Relaxed structures from a DFT study of interstitial H in amorphous In-Ga-Zn oxide (In:Ga:Zn = 3:1:1)

They can include metastable forms and reference structures, such as a clean host or a free molecule. Learned potentials proposed many of the starting structures, and made any amorphous part.

A periodic cell (Ga14HIn42O98Zn14, charge -1), relaxed in r2SCAN:
169
Lattice="12.9995 0 0 0 12.9995 0 0 0 12.9995" pbc="T T T"
Ga 8.072 11.035 0.013
O 4.997 5.556 0.081
O 12.524 2.34 0.177
O 2.442 2.433 0.153
In 0.83 4.053 0.361
In 1.736 11.302 0.391
O 8.111 6.657 0.503
In 9.109 4.56 0.606
O 8.986 12.422 0.647
O 8.668 9.404 0.675
O 9.766 2.553 0.752
In 12.763 8.869 0.837
Zn 3.843 1.178 0.883
O 3.569 10.319 1.043
In 5.621 3.865 1.078
Zn 6.899 8.545 1.097
O 11.366 10.757 1.098
Ga 5.211 11.207 1.107
O 2.431 4.799 1.421
O 0.259 6.971 1.597
O 10.938 7.904 1.575
O 0.998 0.026 1.725
Zn 4.899 6.692 1.732
O 4.834 12.834 1.813
In 11.465 2.392 1.945
O 7.461 4.216 1.969
O 0.902 10.209 2.025
O 12.479 4.403 2.065
Ga 1.897 6.403 2.123
O 6.527 10.37 2.066
O 3.22 7.705 2.17
Ga 9.079 0.014 2.348
O 4.525 2.48 2.266
Ga 11.604 6.203 2.286
O 9.925 5.333 2.402
In 9.994 9.676 2.405
O 10.871 0.459 2.624
In 12.368 11.878 2.615
O 6.412 7.484 2.739
O 7.758 1.158 2.935
O 4.816 5.103 2.949
In 8.252 6.483 2.889
In 2.796 9.65 3.006
In 3.103 3.855 3.21
O 9.038 11.411 3.441
In 5.594 0.976 3.452
In 8.033 3.172 3.601
In 1.837 0.491 3.668
O 9.153 8.249 3.696
O 1.502 2.598 3.8
O 1.598 5.587 3.823
O 11.225 2.941 3.935
O 11.632 10.294 3.95
In 7.107 10.79 4.025
O 11.775 6.556 4.123
O 2.435 11.473 4.066
In 0.015 4.074 4.184
Zn 5.893 8.199 4.463
O 1.532 8.777 4.502
O 4.364 9.519 4.497
O 3.718 0.865 4.608
O 7.68 5.224 4.572
O 0.088 12.673 4.57
O 6.183 2.797 4.683
O 5.892 12.283 4.651
In 5.548 5.006 4.907
Zn 10.346 11.328 5.041
In 0.581 6.988 5.052
In 10.633 8.053 5.212
Ga 10.531 1.931 5.28
In 0.664 10.532 5.313
O 8.832 2.593 5.422
O 3.603 4.096 5.398
O 6.984 9.401 5.488
In 4.033 11.684 5.457
O 5.131 6.921 5.773
O 10.281 0.138 5.853
In 3.337 8.451 6.009
In 3.326 2.158 6.209
O 0.122 4.844 6.184
Zn 8.78 5.076 6.192
O 9.884 9.843 6.212
Ga 6.983 2.379 6.32
O 11.916 2.231 6.469
O 9.426 6.932 6.497
O 2.035 6.954 6.546
O 12.388 8.152 6.455
In 12.784 0.318 6.638
O 2.485 10.346 6.574
O 1.887 0.69 6.721
Zn 8.245 8.751 6.736
O 12.462 11.259 6.875
O 7.374 0.729 7.057
In 2.639 5.065 7.116
O 5.176 2.187 7.244
Ga 9.123 0.274 7.309
Ga 11.928 3.936 7.284
O 7.329 3.981 7.261
O 10.137 4.327 7.406
O 4.538 11.949 7.487
O 2.338 3.154 7.995
O 4.553 5.274 8.003
In 5.614 7.025 7.986
In 10.934 10.433 8.033
O 4.015 8.466 8.117
In 0.104 7.235 8.174
O 7.493 7.648 8.167
In 5.637 0.47 8.389
O 9.378 11.83 8.395
Zn 5.592 3.787 8.456
In 3.259 10.553 8.491
In 9.519 6.868 8.628
O 9.596 1.489 8.662
O 12.767 0.631 8.79
In 1.961 1.103 8.776
O 9.682 8.997 8.82
In 8.761 3.414 8.87
O 1.631 5.92 8.874
O 12.418 3.685 9.041
O 1.126 8.723 9.25
O 11.505 6.532 9.28
Zn 2.685 7.558 9.373
O 1.999 12.012 9.407
Zn 11.48 1.855 9.508
O 6.737 2.791 9.646
O 4.01 0.997 9.788
O 8.964 5.237 9.839
O 6.758 12.511 9.842
In 1.374 4.103 9.883
Zn 0.145 12.065 9.928
O 11.861 10.681 9.967
Ga 8.544 9.361 10.184
O 6.722 9.531 10.189
In 8.85 12.825 10.185
O 5.914 6.323 10.368
O 4.222 10.709 10.413
O 1.543 2.04 10.629
O 3.419 4.372 10.711
In 11.339 4.919 10.681
Ga 5.976 11.115 10.699
O 10.434 2.981 10.764
Zn 0.074 9.205 10.755
Zn 3.342 12.374 10.799
O 3.702 7.49 10.968
O 8.778 7.735 10.99
Zn 5.592 8.246 11.038
O 10.687 0.237 11.291
In 3.589 2.418 11.326
O 8.99 10.872 11.283
Ga 4.377 5.771 11.364
In 7.679 5.976 11.383
Ga 6.908 2.513 11.453
O 0.302 4.813 11.533
O 8.23 1.287 11.577
O 11.589 8.964 12.041
In 11.142 11.245 12.02
O 0.199 12.128 12.012
Ga 9.962 1.766 12.107
O 7.507 4.077 12.238
O 10.484 5.66 12.429
O 1.361 9.448 12.355
O 5.356 2.333 12.476
O 6.284 11.313 12.534
In 0.95 1.02 12.565
O 2.904 12.875 12.552
In 9.924 7.712 12.732
In 3.175 8.375 12.905
H 2.227 6.845 12.967
O 5.338 8.385 12.957

A periodic cell (Ga14HIn42O98Zn14, charge -1), relaxed in HSE06:
169
Lattice="12.9995 0 0 0 12.9995 0 0 0 12.9995" pbc="T T T"
Ga 8.078 11.029 0.015
O 2.467 2.429 0.125
O 4.966 5.538 0.097
O 12.575 2.324 0.22
In 0.826 4.045 0.362
In 1.73 11.297 0.407
O 8.116 6.656 0.516
In 9.103 4.571 0.615
O 9.798 2.58 0.723
O 8.662 9.41 0.701
O 8.946 12.432 0.658
In 12.757 8.87 0.839
Zn 3.873 1.183 0.853
In 5.618 3.864 1.073
Zn 6.889 8.548 1.122
O 3.554 10.315 1.066
O 11.359 10.772 1.094
Ga 5.199 11.196 1.114
O 2.402 4.786 1.433
O 0.25 6.97 1.579
O 10.94 7.913 1.569
O 1.002 0.008 1.742
Zn 4.888 6.696 1.737
O 4.848 12.837 1.795
In 11.459 2.391 1.939
O 7.458 4.176 1.951
O 0.892 10.199 2.025
O 12.469 4.406 2.064
Ga 1.878 6.396 2.125
O 6.489 10.352 2.091
O 3.195 7.699 2.19
O 4.533 2.483 2.258
Ga 11.605 6.213 2.296
Ga 9.072 0.004 2.354
O 9.923 5.348 2.397
In 10.01 9.674 2.417
O 10.862 0.46 2.607
In 12.357 11.893 2.606
O 6.417 7.467 2.754
O 7.746 1.143 2.938
In 8.264 6.496 2.898
O 4.809 5.096 2.95
In 2.764 9.633 3.019
In 3.114 3.854 3.204
In 5.583 0.969 3.437
O 9.031 11.4 3.44
In 7.997 3.153 3.59
In 1.838 0.489 3.667
O 9.187 8.238 3.704
O 1.532 2.595 3.788
O 1.581 5.586 3.819
O 11.279 2.894 3.935
O 11.634 10.338 3.929
In 7.107 10.807 4.013
O 11.782 6.597 4.116
O 2.437 11.468 4.063
In 0.04 4.053 4.16
O 7.675 5.209 4.549
Zn 5.871 8.206 4.468
O 1.495 8.791 4.54
O 4.327 9.502 4.514
O 3.71 0.861 4.606
O 5.875 12.277 4.626
O 0.106 12.682 4.581
O 6.174 2.783 4.679
In 5.554 5.014 4.887
In 0.578 6.964 5.077
Zn 10.346 11.312 5.052
In 10.626 8.011 5.245
Ga 10.53 1.912 5.269
In 0.672 10.571 5.302
O 8.835 2.587 5.383
O 3.626 4.094 5.403
In 4.035 11.683 5.437
O 6.991 9.414 5.455
O 10.244 0.13 5.842
O 5.156 6.907 5.778
In 3.296 8.473 6.021
O 0.081 4.816 6.137
In 3.342 2.162 6.202
Zn 8.778 5.055 6.178
O 9.911 9.816 6.226
Ga 6.986 2.365 6.305
O 11.888 2.19 6.491
O 2.078 6.916 6.51
O 9.396 6.915 6.514
O 12.369 8.057 6.491
In 12.808 0.316 6.648
O 2.487 10.376 6.581
O 1.893 0.725 6.734
Zn 8.235 8.769 6.724
O 12.445 11.262 6.86
O 7.378 0.729 7.059
In 2.706 5.072 7.138
O 5.18 2.179 7.243
O 7.336 3.96 7.239
Ga 9.124 0.277 7.315
Ga 11.922 3.916 7.26
O 10.134 4.292 7.384
O 4.563 11.969 7.453
O 2.368 3.171 7.992
O 4.589 5.306 8.035
In 5.612 7.066 7.954
In 10.934 10.441 8.049
O 4.002 8.488 8.106
In 0.069 7.19 8.216
O 7.476 7.695 8.172
In 5.645 0.473 8.388
Zn 5.618 3.791 8.432
O 9.389 11.839 8.404
In 3.307 10.601 8.469
In 9.497 6.885 8.633
O 9.588 1.491 8.668
O 12.786 0.634 8.789
In 1.973 1.121 8.778
In 8.762 3.416 8.846
O 9.697 9.001 8.846
O 1.632 5.913 8.855
O 12.43 3.694 9.017
O 11.467 6.504 9.296
O 1.075 8.671 9.269
Zn 2.673 7.577 9.379
O 2.016 12.027 9.389
Zn 11.487 1.872 9.471
O 6.758 2.812 9.643
O 4.02 1.015 9.788
O 8.928 5.242 9.797
O 6.768 12.514 9.836
In 1.372 4.109 9.875
Zn 0.164 12.075 9.934
O 11.872 10.693 9.972
Ga 8.546 9.36 10.199
O 6.729 9.534 10.223
In 8.855 12.825 10.192
O 5.925 6.34 10.422
O 4.245 10.752 10.381
O 1.557 2.05 10.62
O 3.409 4.393 10.713
In 11.339 4.911 10.688
Ga 5.993 11.124 10.707
O 10.457 2.982 10.754
Zn 0.062 9.203 10.774
Zn 3.34 12.394 10.795
O 3.695 7.498 10.974
O 8.777 7.739 11.009
Zn 5.601 8.241 11.075
O 10.671 0.227 11.308
In 3.597 2.449 11.307
O 8.994 10.873 11.29
Ga 6.92 2.533 11.445
Ga 4.376 5.784 11.376
In 7.705 5.969 11.375
O 0.294 4.786 11.531
O 8.233 1.301 11.561
In 11.154 11.249 12.021
O 0.208 12.14 12.019
Ga 9.958 1.775 12.088
O 11.577 8.974 12.058
O 7.527 4.087 12.231
O 10.44 5.663 12.397
O 1.359 9.451 12.371
O 5.361 2.355 12.455
O 6.283 11.293 12.545
In 0.98 1.017 12.566
O 2.896 12.853 12.559
In 9.915 7.713 12.747
In 3.162 8.373 12.915
H 2.235 6.841 12.981
O 5.313 8.376 12.99

A periodic cell (Ga14HIn42O98Zn14, charge -1), relaxed in r2SCAN:
169
Lattice="12.9995 0 0 0 12.9995 0 0 0 12.9995" pbc="T T T"
O 5.103 5.621 0.13
O 12.497 2.334 0.16
O 2.435 2.444 0.163
In 0.841 4.032 0.366
In 1.735 11.351 0.383
In 9.081 4.632 0.54
O 8.078 6.707 0.491
O 9.778 2.645 0.735
O 8.683 9.437 0.727
O 8.992 12.468 0.675
In 12.733 8.91 0.832
Zn 3.824 1.187 0.898
O 3.616 10.374 0.995
In 5.655 3.863 1.086
O 11.363 10.781 1.098
Zn 6.989 8.479 1.158
Ga 5.265 11.26 1.222
O 2.466 4.87 1.342
O 0.249 6.954 1.442
O 10.928 7.925 1.552
O 1.007 0.033 1.719
Zn 4.798 6.641 1.818
O 3.132 7.744 1.773
In 11.448 2.424 1.943
O 4.825 12.872 1.861
O 7.481 4.238 1.993
O 12.487 4.418 2.049
O 0.916 10.234 2.015
Ga 1.846 6.42 2.086
Ga 11.59 6.22 2.225
O 6.428 10.252 2.196
O 4.525 2.496 2.271
O 9.92 5.352 2.348
Ga 9.072 0.011 2.388
In 10.01 9.664 2.449
In 12.357 11.911 2.612
O 10.857 0.493 2.656
O 6.372 7.428 2.708
In 8.229 6.426 2.93
In 2.787 9.627 2.945
O 7.736 1.145 2.966
O 4.791 5.09 2.997
In 3.075 3.858 3.173
In 5.57 0.989 3.513
O 9.025 11.403 3.472
In 8.043 3.161 3.615
In 1.842 0.488 3.661
O 1.455 2.605 3.687
O 9.131 8.209 3.709
O 1.596 5.626 3.77
O 11.208 2.965 3.936
O 11.635 10.318 3.931
O 11.754 6.563 4.072
In 7.104 10.803 4.096
O 2.438 11.443 4.081
In 0.002 4.08 4.167
Zn 5.883 8.192 4.425
O 1.515 8.744 4.447
O 4.304 9.42 4.444
O 3.688 0.871 4.621
O 7.671 5.192 4.61
O 0.101 12.687 4.569
O 6.194 2.778 4.713
O 5.822 12.256 4.691
In 5.517 4.931 4.966
In 0.534 6.981 5.039
Zn 10.374 11.304 5.078
Ga 10.556 1.902 5.266
In 10.565 7.974 5.264
In 0.683 10.521 5.285
O 8.857 2.572 5.426
O 3.538 4.048 5.364
O 6.943 9.37 5.511
In 3.978 11.638 5.538
O 5.118 6.889 5.699
O 10.308 0.122 5.858
In 3.303 8.4 6.004
In 3.332 2.138 6.248
O 0.087 4.834 6.157
O 9.868 9.809 6.223
Ga 7.019 2.335 6.345
Zn 8.761 5.032 6.253
O 11.934 2.208 6.471
O 1.982 6.904 6.516
O 12.335 8.075 6.472
O 9.318 6.923 6.572
O 2.46 10.28 6.622
In 12.813 0.292 6.656
O 1.932 0.608 6.754
Zn 8.197 8.782 6.804
O 12.447 11.227 6.834
O 7.404 0.661 7.023
In 2.644 5.049 7.122
O 5.205 2.096 7.237
Ga 9.161 0.276 7.324
O 7.355 3.925 7.283
Ga 11.929 3.913 7.292
O 10.151 4.339 7.472
O 4.54 11.771 7.575
O 4.651 5.138 7.79
In 5.604 6.94 7.846
O 2.335 3.125 7.972
In 10.944 10.413 8.045
O 3.99 8.3 8.075
In 0.144 7.167 8.172
O 7.383 7.746 8.271
In 5.654 0.355 8.359
O 9.437 11.845 8.417
Zn 5.58 3.682 8.493
In 3.215 10.348 8.613
O 9.632 1.516 8.66
In 9.456 6.909 8.71
O 12.826 0.58 8.808
In 2.023 1.022 8.81
O 1.704 5.906 8.904
O 9.631 9.029 8.856
In 8.777 3.453 8.952
O 12.472 3.674 9.038
O 11.484 6.541 9.293
O 1.075 8.687 9.252
Zn 11.525 1.854 9.492
O 2.132 11.928 9.552
O 4.022 1.026 9.711
O 6.774 2.826 9.691
Zn 2.65 7.598 9.721
In 1.451 4.068 9.881
O 8.722 5.337 9.855
O 6.87 12.688 9.885
O 11.887 10.699 9.957
Zn 0.245 12.013 9.956
O 6.654 9.881 10.128
Ga 8.437 9.483 10.161
In 8.916 12.906 10.195
O 5.605 6.517 10.413
Zn 5.435 8.46 10.453
O 3.687 9.331 10.516
O 1.553 2.015 10.628
O 3.558 4.24 10.639
O 10.429 3.067 10.719
In 11.427 4.95 10.698
Zn 0.013 9.171 10.739
Ga 5.827 11.436 10.775
Zn 3.64 12.257 10.804
O 8.59 7.862 11.028
O 10.751 0.319 11.288
In 3.617 2.312 11.334
O 9.045 10.929 11.295
In 7.434 6.112 11.398
Ga 6.927 2.54 11.485
O 0.361 4.782 11.526
Ga 4.237 5.697 11.505
O 8.296 1.372 11.618
O 2.905 6.921 11.567
O 11.546 8.99 12.026
In 11.164 11.279 12.004
O 0.196 12.129 12.024
Ga 10.03 1.852 12.103
O 7.426 4.166 12.246
O 10.504 5.725 12.402
O 1.294 9.449 12.384
In 0.945 1.036 12.524
O 5.378 2.316 12.514
H 5.755 9.516 12.55
O 2.9 12.91 12.48
In 3.261 8.677 12.601
O 6.338 11.205 12.642
In 9.885 7.756 12.686
O 5.53 8.57 12.686
Ga 8.158 11.056 12.998

A periodic cell (Ga14HIn42O98Zn14, charge -1), relaxed in HSE06:
169
Lattice="12.9995 0 0 0 12.9995 0 0 0 12.9995" pbc="T T T"
Ga 8.153 11.049 0.001
O 2.457 2.44 0.135
O 12.554 2.314 0.204
O 5.072 5.593 0.156
In 0.841 4.02 0.366
In 1.714 11.351 0.408
In 9.075 4.641 0.543
O 8.08 6.71 0.5
O 9.813 2.67 0.703
O 8.68 9.442 0.747
O 8.957 12.467 0.683
In 12.725 8.912 0.835
Zn 3.839 1.187 0.878
O 3.593 10.371 1.012
In 5.64 3.853 1.095
O 11.364 10.793 1.094
Zn 6.983 8.472 1.159
Ga 5.246 11.251 1.218
O 2.437 4.849 1.362
O 0.241 6.958 1.436
O 10.928 7.931 1.547
O 1.006 0.014 1.753
Zn 4.79 6.64 1.823
O 3.112 7.734 1.789
O 4.837 12.874 1.845
In 11.444 2.414 1.934
O 7.479 4.186 1.964
O 0.906 10.218 2.023
O 12.482 4.417 2.051
Ga 1.828 6.409 2.084
Ga 11.593 6.228 2.235
O 6.394 10.239 2.199
O 4.518 2.491 2.274
O 9.919 5.364 2.338
Ga 9.06 12.995 2.392
In 10.018 9.662 2.454
O 10.844 0.486 2.643
In 12.343 11.918 2.615
O 6.382 7.409 2.71
In 8.248 6.441 2.931
O 7.721 1.126 2.966
O 4.787 5.076 2.991
In 2.756 9.609 2.961
In 3.081 3.861 3.185
In 5.556 0.978 3.502
O 9.002 11.389 3.469
In 8.021 3.136 3.595
In 1.842 0.482 3.672
O 1.491 2.601 3.712
O 9.162 8.2 3.713
O 1.583 5.622 3.767
O 11.259 2.913 3.93
O 11.616 10.35 3.911
In 0.019 4.059 4.145
O 11.765 6.607 4.063
In 7.083 10.806 4.071
O 2.45 11.44 4.087
Zn 5.862 8.178 4.426
O 4.267 9.37 4.44
O 1.475 8.764 4.492
O 3.682 0.866 4.636
O 7.687 5.169 4.57
O 0.119 12.681 4.591
O 6.193 2.763 4.7
O 5.801 12.244 4.667
In 5.547 4.924 4.926
In 0.537 6.955 5.062
Zn 10.353 11.29 5.081
Ga 10.557 1.88 5.255
In 10.573 7.951 5.28
In 0.698 10.557 5.297
O 8.862 2.56 5.384
O 3.582 4.058 5.385
O 6.948 9.373 5.47
In 3.972 11.669 5.541
O 5.17 6.843 5.701
O 10.272 0.111 5.849
In 3.263 8.431 6.013
O 0.036 4.814 6.109
In 3.34 2.155 6.249
Zn 8.768 5.017 6.229
O 9.894 9.786 6.24
Ga 7.027 2.323 6.323
O 11.911 2.168 6.487
O 2.029 6.87 6.483
O 12.327 7.994 6.499
O 9.312 6.909 6.566
O 2.477 10.324 6.634
In 12.835 0.29 6.674
O 1.939 0.643 6.771
Zn 8.195 8.792 6.772
O 12.443 11.23 6.839
O 7.404 0.664 7.024
O 5.209 2.099 7.233
In 2.725 5.071 7.16
Ga 9.156 0.276 7.329
O 7.36 3.91 7.251
Ga 11.923 3.893 7.268
O 10.146 4.301 7.445
O 4.566 11.806 7.561
In 5.615 6.994 7.81
O 4.669 5.202 7.9
O 2.362 3.149 7.971
O 4.014 8.351 8.027
In 10.942 10.426 8.062
In 0.108 7.125 8.203
O 7.39 7.778 8.254
In 5.663 0.38 8.372
O 9.442 11.851 8.424
Zn 5.621 3.699 8.456
In 3.295 10.388 8.605
O 9.623 1.512 8.664
In 9.449 6.923 8.692
O 12.846 0.582 8.812
In 2.041 1.032 8.817
In 8.783 3.457 8.928
O 1.693 5.905 8.893
O 9.662 9.027 8.887
O 12.477 3.675 9.013
O 11.45 6.502 9.296
O 1.011 8.635 9.274
Zn 11.527 1.863 9.46
O 2.154 11.936 9.533
O 4.03 1.05 9.722
O 6.797 2.841 9.68
Zn 2.613 7.623 9.749
O 8.694 5.348 9.796
In 1.44 4.074 9.871
O 6.88 12.684 9.872
O 11.891 10.716 9.968
Zn 0.267 12.014 9.96
O 6.665 9.876 10.138
Ga 8.446 9.479 10.169
In 8.914 12.903 10.2
O 5.623 6.533 10.472
Zn 5.436 8.466 10.499
O 3.672 9.317 10.491
O 1.565 2.024 10.618
O 10.436 3.068 10.703
O 3.519 4.274 10.667
In 11.422 4.941 10.706
Zn 12.985 9.171 10.755
Ga 5.838 11.434 10.769
Zn 3.638 12.274 10.816
O 8.59 7.868 11.048
O 10.728 0.312 11.301
In 3.626 2.352 11.318
O 9.046 10.929 11.303
In 7.469 6.109 11.373
Ga 6.937 2.568 11.473
O 0.345 4.751 11.526
Ga 4.242 5.715 11.521
O 8.285 1.379 11.608
O 2.915 6.943 11.589
O 11.53 8.999 12.046
In 11.167 11.288 12.008
O 0.197 12.144 12.034
Ga 10.011 1.858 12.079
O 7.458 4.187 12.219
O 10.462 5.729 12.371
O 1.286 9.461 12.399
In 0.974 1.036 12.506
O 5.385 2.349 12.494
O 2.884 12.887 12.501
In 3.245 8.697 12.607
H 5.743 9.538 12.575
O 6.332 11.192 12.645
In 9.878 7.757 12.698
O 5.503 8.597 12.702
